Relaxed crystal structures

Ni2ZrAl (Fm-3m), relaxed in PBE:
{"group": "Fm-3m", "cell": {"a": 6.129}, "sites": [["Ni", "8c", 0.25, 0.25, 0.25], ["Zr", "4a", 0, 0, 0], ["Al", "4b", 0.5, 0.5, 0.5]]}

Ni2TaAl (Fm-3m), relaxed in PBE:
{"group": "Fm-3m", "cell": {"a": 5.986}, "sites": [["Ni", "8c", 0.25, 0.25, 0.25], ["Ta", "4a", 0, 0, 0], ["Al", "4b", 0.5, 0.5, 0.5]]}

Fe2TaAl (Fm-3m), relaxed in PBE:
{"group": "Fm-3m", "cell": {"a": 5.908}, "sites": [["Fe", "8c", 0.25, 0.25, 0.25], ["Ta", "4a", 0, 0, 0], ["Al", "4b", 0.5, 0.5, 0.5]]}

Fe2VAl (Fm-3m), relaxed in PBE:
{"group": "Fm-3m", "cell": {"a": 5.703}, "sites": [["Fe", "8c", 0.25, 0.25, 0.25], ["V", "4a", 0, 0, 0], ["Al", "4b", 0.5, 0.5, 0.5]]}

TaWMo2 (Fm-3m), relaxed in PBE:
{"group": "Fm-3m", "cell": {"a": 6.397}, "sites": [["Mo", "8c", 0.25, 0.25, 0.25], ["Ta", "4a", 0, 0, 0], ["W", "4b", 0.5, 0.5, 0.5]]}

TaW3 (Fm-3m), relaxed in PBE:
{"group": "Fm-3m", "cell": {"a": 6.42}, "sites": [["W", "8c", 0.25, 0.25, 0.25], ["Ta", "4a", 0, 0, 0], ["W", "4b", 0.5, 0.5, 0.5]]}

TaW3 (P4/mmm), relaxed in PBE:
{"group": "P4/mmm", "cell": {"a": 3.21, "c": 6.434}, "sites": [["Ta", "1a", 0, 0, 0], ["W", "1b", 0, 0, 0.5], ["W", "2h", 0.5, 0.5, 0.255]]}
